Relaxed structures: CoSb3 with Pd on 2 of 8 Co sites

The cell and atoms relaxed within their starting symmetry. The learned potential PET-MAD chose the sites of any additives.

The crystal (Co3PdSb12), relaxed in r2SCAN:
{"group": "R-3", "cell": {"a": 12.997, "c": 7.905}, "sites": [["Co", "9d", 0, 0.5, 0.5], ["Pd", "3b", 0, 0, 0.5], ["Sb", "18f", 0.0068, 0.1784, 0.3247], ["Sb", "18f", 0.0577, 0.7832, 0.1159]]}
